Relaxed surfaces of LiAsTeO6 (P312)

Miller indices refer to the conventional cell with roughly a = 5.0 Å, c = 4.4 Å. A slab's termination, or an adsorbate's site, needn't be the most stable one. Unless it was free, the lattice is the bulk crystal's, which may come from another functional.

A (0001) slab (6 As, 6 Li, 36 O and 6 Te atoms), relaxed in r2SCAN+rVV10:
54
Lattice="4.9436 0 0 0 8.5625 0 0 0 28.2145" pbc="T T F"
Li 0.004 0.001 7.774
O 4.072 1.592 8.409
O 1.487 2.682 8.396
O 4.329 4.209 8.399
O 1.588 5.949 8.378
O 3.975 7.019 8.394
O 1.829 8.52 8.393
As 0.012 2.867 9.445
Te 0.006 5.69 9.43
Te 2.463 1.445 9.469
As 2.456 7.124 9.452
O 0.844 1.585 10.509
O 3.433 2.752 10.49
O 0.684 4.228 10.5
O 3.324 5.87 10.47
O 0.935 7.031 10.49
O 3.129 8.501 10.479
Li 2.456 4.295 11.764
Li 0.015 8.551 11.8
O 4.087 1.595 13.068
O 1.517 2.741 13.069
O 4.283 4.222 13.067
O 1.617 5.878 13.064
O 3.988 7.022 13.063
O 1.811 8.506 13.065
Te 2.471 1.426 14.11
As 0 2.854 14.107
Te 0 5.708 14.105
As 2.472 7.135 14.107
O 0.661 4.225 15.15
O 3.328 5.877 15.146
O 0.954 7.023 15.145
O 3.132 8.504 15.148
O 0.855 1.597 15.151
O 3.427 2.74 15.151
Li 2.457 4.27 16.415
Li 0.015 0.014 16.45
O 4.091 1.589 17.745
O 1.537 2.75 17.724
O 4.286 4.22 17.736
O 1.628 5.867 17.705
O 3.982 7.033 17.724
O 1.787 8.509 17.715
Te 0.009 5.726 18.746
Te 2.466 1.409 18.785
As 0.015 2.843 18.763
As 2.459 7.148 18.77
O 0.884 1.668 19.836
O 3.44 2.738 19.82
O 0.642 4.239 19.822
O 3.343 5.874 19.805
O 0.985 6.963 19.819
O 3.086 8.49 19.816
Li 2.468 4.283 20.44

A (0001) slab (10 As, 10 Li, 60 O and 10 Te atoms), relaxed in r2SCAN+rVV10 with the first 32 atoms held:
90
Lattice="4.9436 0 0 0 8.5625 0 0 0 37.5175" pbc="T T F"
O 0.856 1.596 15.148
O 3.427 2.742 15.148
O 0.661 4.224 15.148
O 3.327 5.878 15.148
O 0.955 7.023 15.148
O 3.133 8.505 15.148
Li 0 0 16.433
Li 2.472 4.281 16.433
O 4.088 1.596 17.718
O 1.517 2.742 17.718
O 4.282 4.224 17.718
O 1.616 5.878 17.718
O 3.989 7.023 17.718
O 1.81 8.505 17.718
Te 2.472 1.427 18.759
As 0 2.854 18.759
Te 0 5.708 18.759
As 2.472 7.135 18.759
O 0.856 1.596 19.8
O 3.427 2.742 19.8
O 0.661 4.224 19.8
O 3.327 5.878 19.8
O 0.955 7.023 19.8
O 3.133 8.505 19.8
Li 0 0 21.084
Li 2.472 4.281 21.084
O 4.088 1.596 22.369
O 1.517 2.742 22.369
O 4.282 4.224 22.369
O 1.616 5.878 22.369
O 3.989 7.023 22.369
O 1.81 8.505 22.369
Li 0.004 0.001 7.775
O 4.071 1.592 8.41
O 1.487 2.682 8.396
O 4.329 4.21 8.399
O 1.588 5.949 8.379
O 3.975 7.02 8.395
O 1.829 8.52 8.394
As 0.012 2.867 9.445
Te 0.006 5.691 9.431
Te 2.462 1.445 9.47
As 2.456 7.124 9.453
O 0.843 1.585 10.51
O 3.433 2.752 10.491
O 0.684 4.228 10.5
O 3.324 5.87 10.47
O 0.935 7.031 10.491
O 3.129 8.501 10.48
Li 2.457 4.295 11.765
Li 0.014 8.551 11.8
O 4.087 1.596 13.067
O 1.517 2.742 13.067
O 4.283 4.223 13.066
O 1.616 5.879 13.065
O 3.988 7.022 13.065
O 1.811 8.505 13.066
Te 2.472 1.428 14.108
As 0 2.854 14.106
Te 0 5.707 14.106
As 2.472 7.135 14.108
Te 2.472 1.426 23.411
As 0 2.853 23.41
Te 0 5.709 23.409
As 2.472 7.135 23.411
O 0.856 1.597 24.452
O 3.427 2.741 24.452
O 0.661 4.224 24.452
O 3.328 5.877 24.451
O 0.955 7.023 24.451
O 3.133 8.505 24.452
Li 2.458 4.27 25.718
Li 0.015 0.014 25.752
O 4.091 1.589 27.047
O 1.537 2.75 27.026
O 4.286 4.22 27.038
O 1.628 5.866 27.007
O 3.982 7.033 27.027
O 1.787 8.509 27.017
Te 0.009 5.726 28.048
Te 2.466 1.409 28.087
As 0.016 2.843 28.065
As 2.46 7.148 28.072
O 0.884 1.668 29.138
O 3.44 2.738 29.122
O 0.642 4.239 29.123
O 3.344 5.874 29.107
O 0.985 6.963 29.121
O 3.086 8.491 29.118
Li 2.468 4.283 29.742
